Relaxed structures: BiTeI on MgAl2S4

In the stack, the two sheets are strained by up to about 3% to share a cell.

The stack (Al8Bi3I3Mg4S16Te3), relaxed in r2SCAN+rVV10:
37
Lattice="7.4505 0 0 -3.7253 6.4523 0 0 0 30.3985" pbc="T T F"
S 0 0 7.022
S 3.725 0 7.022
S -1.863 3.226 7.022
S 1.863 3.226 7.022
Al 0 2.151 7.96
Al 3.725 2.151 7.96
Al -1.863 5.377 7.96
Al 1.863 5.377 7.96
S 0 2.151 10.118
S 3.726 2.151 10.119
S -1.862 5.377 10.119
S 1.863 5.377 10.119
Mg 0 0 11.495
Mg 3.725 0 11.495
Mg -1.863 3.226 11.495
Mg 1.862 3.226 11.495
S 1.862 1.075 12.873
S 5.589 1.076 12.872
S 0 4.301 12.871
S 3.723 4.303 12.874
Al 1.861 1.074 15.033
Al 5.593 1.077 15.032
Al 0.001 4.299 15.031
Al 3.722 4.304 15.035
S 0.001 0.001 15.98
S 1.859 3.22 15.969
S 5.582 3.232 15.963
S 0.01 6.451 15.955
I 2.78 0.172 19.593
I -0.924 2.312 19.584
I 2.798 4.478 19.58
Bi 0.311 0.17 21.682
Bi 4.035 2.321 21.692
Bi 0.31 4.471 21.692
Te 5.274 0.17 23.425
Te 1.553 2.323 23.425
Te -2.172 4.47 23.426
